Relaxed structures: P-3m1 CaO2H2(0001) on P21/m V2O5(001)

2 cells of CaO2H2(0001) on 1 of V2O5(001), with [11-20] along [010]; the film is strained by +1.0% and −0.7% in the plane and +0.0% along its normal. The learned potential PET-MAD placed the film on the substrate, for up to three pairs of terminations. DFT then relaxed up to 6 Å on each side of the interface, with the rest of the substrate held and the rest of the film rigid, and the same atoms of each slab alone.

The interface (8 Ca, 16 H, 46 O and 12 V atoms), relaxed in r2SCAN+rVV10:
82
Lattice="3.549 0 0 0 6.2482 0 0 0 53.76" pbc="T T F"
O 2.665 1.88 6.53
O 2.66 5.883 7.912
V 2.663 1.484 8.034
O 0.885 1.509 8.646
O 2.659 3.382 8.776
V 2.659 4.907 9.332
O 0.885 5.21 9.793
O 2.659 0.82 10.274
V 0.884 1.134 10.72
O 0.885 2.663 11.249
O 2.659 4.529 11.421
V 0.884 4.567 12.025
O 0.887 0.152 12.151
O 2.662 1.953 13.522
O 0.887 4.147 13.532
O 2.662 5.948 14.903
V 2.662 1.554 15.047
O 0.887 1.559 15.647
O 2.662 3.425 15.801
V 2.662 4.974 16.332
O 0.887 5.287 16.804
O 2.662 0.85 17.247
V 0.887 1.163 17.718
O 0.887 2.712 18.249
O 2.662 4.577 18.404
V 0.887 4.583 19.003
O 0.887 0.189 19.148
O 2.662 1.99 20.518
O 0.887 4.184 20.529
O 2.663 6.013 21.91
V 2.662 1.62 22.034
O 0.888 1.629 22.641
O 2.663 3.5 22.791
V 2.663 5.037 23.325
O 0.888 5.351 23.804
O 2.663 0.933 24.26
V 0.888 1.244 24.712
O 0.888 2.775 25.264
O 2.663 4.654 25.404
V 0.889 4.677 25.994
O 0.888 0.275 26.156
O 0.89 4.26 27.508
H 0.893 0.243 28.727
H 2.669 3.333 28.76
O 0.894 0.212 29.688
O 2.668 3.283 29.718
Ca 2.669 1.242 30.81
Ca 0.894 4.367 30.755
O 2.668 5.41 31.947
O 0.893 2.303 31.97
H 0.902 2.305 32.933
H 2.67 5.385 32.91
H 0.898 0.186 33.458
H 2.679 3.306 33.458
O 0.898 0.184 34.422
O 2.672 3.308 34.422
Ca 2.673 1.233 35.569
Ca 0.898 4.357 35.569
O 0.898 2.284 36.715
O 2.672 5.409 36.715
H 0.901 2.282 37.682
H 2.675 5.407 37.682
H 0.902 0.185 38.182
H 2.676 3.309 38.182
O 0.898 0.184 39.149
O 2.672 3.308 39.149
Ca 2.673 1.233 40.297
Ca 0.898 4.357 40.297
O 0.898 2.284 41.442
O 2.672 5.409 41.442
H 0.902 2.281 42.404
H 2.677 5.405 42.404
H 0.904 0.174 42.985
H 2.679 3.298 42.985
O 0.9 0.166 43.947
O 2.675 3.29 43.947
Ca 2.676 1.217 45.094
Ca 0.901 4.341 45.094
O 0.9 2.271 46.225
O 2.675 5.395 46.225
H 0.905 2.271 47.183
H 2.679 5.395 47.183

The strained slab of P-3m1 CaO2H2(0001) alone (8 Ca, 16 H and 16 O atoms), relaxed in r2SCAN+rVV10:
40
Lattice="3.549 0 0 0 6.2482 0 0 0 32" pbc="T T F"
H 0.904 0.175 6.762
H 2.678 3.299 6.762
O 0.902 0.173 7.721
O 2.676 3.297 7.721
Ca 2.677 1.225 8.854
Ca 0.902 4.349 8.854
O 0.902 2.277 9.995
O 2.676 5.401 9.995
H 0.904 2.269 10.958
H 2.679 5.393 10.958
H 0.901 0.166 11.526
H 2.676 3.29 11.526
O 0.898 0.162 12.489
O 2.673 3.286 12.489
Ca 2.673 1.211 13.636
Ca 0.899 4.335 13.636
O 0.898 2.262 14.782
O 2.673 5.386 14.782
H 0.901 2.26 15.749
H 2.675 5.384 15.749
H 0.902 0.163 16.25
H 2.677 3.287 16.25
O 0.898 0.162 17.217
O 2.673 3.286 17.217
Ca 2.673 1.211 18.364
Ca 0.899 4.335 18.364
O 0.898 2.262 19.509
O 2.673 5.386 19.509
H 0.902 2.259 20.471
H 2.677 5.383 20.471
H 0.905 0.152 21.052
H 2.679 3.276 21.052
O 0.9 0.144 22.014
O 2.675 3.268 22.014
Ca 2.676 1.195 23.162
Ca 0.901 4.319 23.162
O 0.9 2.249 24.292
O 2.675 5.373 24.292
H 0.905 2.248 25.25
H 2.679 5.372 25.25
